Relaxed structures from a DFT study of gaseous SbOF3; name: trifluorooxoantimony

They can include metastable forms and fragments. An ion may have rearranged or come apart. Learned potentials proposed many of the starting structures.

The neutral form of SbOF3 (3 F, 1 O and 1 Sb atoms, singlet), relaxed in ωB97X-D3(BJ):
5
pbc="F F F"
Sb 0.025 0.136 0.131
O 0.264 1.405 1.357
F -0.518 -1.558 0.665
F -1.226 0.396 -1.218
F 1.455 -0.38 -0.935

The cation of SbOF3 (3 F, 1 O and 1 Sb atoms, charge +1, doublet), relaxed in ωB97X-D3(BJ):
5
pbc="F F F"
Sb 0 0.004 0.01
O 0.245 1.303 1.395
F -0.52 -1.624 0.627
F -1.286 0.563 -1.146
F 1.561 -0.246 -0.886

The anion of SbOF3 (3 F, 1 O and 1 Sb atoms, charge -1, doublet), relaxed in ωB97X-D3(BJ):
5
pbc="F F F"
Sb 0.096 0.297 -0.156
O 0.193 1.241 1.41
F -0.435 -1.468 0.39
F -1.718 0.447 -1.001
F 1.864 -0.517 -0.643
